Relaxed surfaces of KHf2Sb2O (P4/mbm)

Miller indices refer to the conventional cell with roughly a = 6.2 Å, c = 8.1 Å. A slab's termination, or an adsorbate's site, needn't be the most stable one. Unless it was free, the lattice is the bulk crystal's, which may come from another functional.

A (001) slab (8 Hf, 4 K, 4 O and 8 Sb atoms), relaxed in r2SCAN:
24
Lattice="6.1395 0 0 0 6.1395 0 0 0 32.1968" pbc="T T F"
K 0 0 8.309
Sb 3.07 0 9.903
Sb 0 3.07 9.903
O 0 0 11.962
Hf 1.61 1.465 11.965
Hf 4.674 1.61 11.965
O 3.07 3.07 11.989
Hf 1.465 4.529 11.965
Hf 4.529 4.674 11.965
Sb 3.07 0 14.004
Sb 0 3.07 14.004
K 0 0 16.098
K 3.07 3.07 16.098
Sb 3.07 0 18.192
Sb 0 3.07 18.192
O 0 0 20.235
Hf 1.61 1.465 20.232
Hf 4.674 1.61 20.232
O 3.07 3.07 20.208
Hf 1.465 4.529 20.232
Hf 4.529 4.674 20.232
Sb 3.07 0 22.294
Sb 0 3.07 22.294
K 0 0 23.888

A (001) slab with K2 beyond the crystal's formula (16 Hf, 10 K, 8 O and 16 Sb atoms), relaxed in r2SCAN:
50
Lattice="8.6826 0 0 0 8.6826 0 0 0 32.1968" pbc="T T F"
K 4.341 0 8.443
K 0 4.341 8.443
K 4.341 4.341 8.534
Sb 2.155 2.155 9.95
Sb 6.528 2.155 9.95
Sb 2.155 6.528 9.95
Sb 6.528 6.528 9.95
O 0 0 12.013
Hf 2.166 0.006 12.018
O 4.341 0 11.993
Hf 4.347 2.17 12.03
Hf 8.677 2.166 12.018
O 0 4.341 11.993
Hf 2.17 4.335 12.03
O 4.341 4.341 12.006
Hf 6.512 4.347 12.03
Hf 0.006 6.517 12.018
Hf 4.335 6.512 12.03
Hf 6.517 8.677 12.018
Sb 2.169 2.167 14.036
Sb 6.515 2.169 14.036
Sb 2.167 6.514 14.036
Sb 6.514 6.515 14.036
K 0 0 16.098
K 4.341 0 16.098
K 0 4.341 16.098
K 4.341 4.341 16.098
Sb 2.169 2.167 18.161
Sb 6.515 2.169 18.161
Sb 2.167 6.514 18.161
Sb 6.514 6.515 18.161
O 0 0 20.184
Hf 2.166 0.006 20.179
O 4.341 0 20.203
Hf 4.347 2.17 20.167
Hf 8.677 2.166 20.179
O 0 4.341 20.203
Hf 2.17 4.335 20.167
O 4.341 4.341 20.191
Hf 6.512 4.347 20.167
Hf 0.006 6.517 20.179
Hf 4.335 6.512 20.167
Hf 6.517 8.677 20.179
Sb 2.155 2.155 22.247
Sb 6.528 2.155 22.247
Sb 2.155 6.528 22.247
Sb 6.528 6.528 22.247
K 4.341 4.341 23.663
K 4.341 0 23.754
K 0 4.341 23.754

A (001) slab with K2 beyond the crystal's formula (8 Hf, 6 K, 4 O and 8 Sb atoms), relaxed in r2SCAN:
26
Lattice="6.1395 0 0 0 6.1395 0 0 0 32.1968" pbc="T T F"
K 0 0 8.497
K 3.07 3.07 8.497
Sb 3.07 0 9.963
Sb 0 3.07 9.963
O 0 0 11.98
Hf 1.534 1.536 12.046
Hf 4.604 1.534 12.046
O 3.07 3.07 11.98
Hf 1.536 4.606 12.046
Hf 4.606 4.604 12.046
Sb 3.07 0 14.052
Sb 0 3.07 14.052
K 0 0 16.098
K 3.07 3.07 16.098
Sb 3.07 0 18.145
Sb 0 3.07 18.145
O 0 0 20.217
Hf 1.534 1.536 20.151
Hf 4.604 1.534 20.151
O 3.07 3.07 20.217
Hf 1.536 4.606 20.151
Hf 4.606 4.604 20.151
Sb 3.07 0 22.234
Sb 0 3.07 22.234
K 0 0 23.7
K 3.07 3.07 23.7
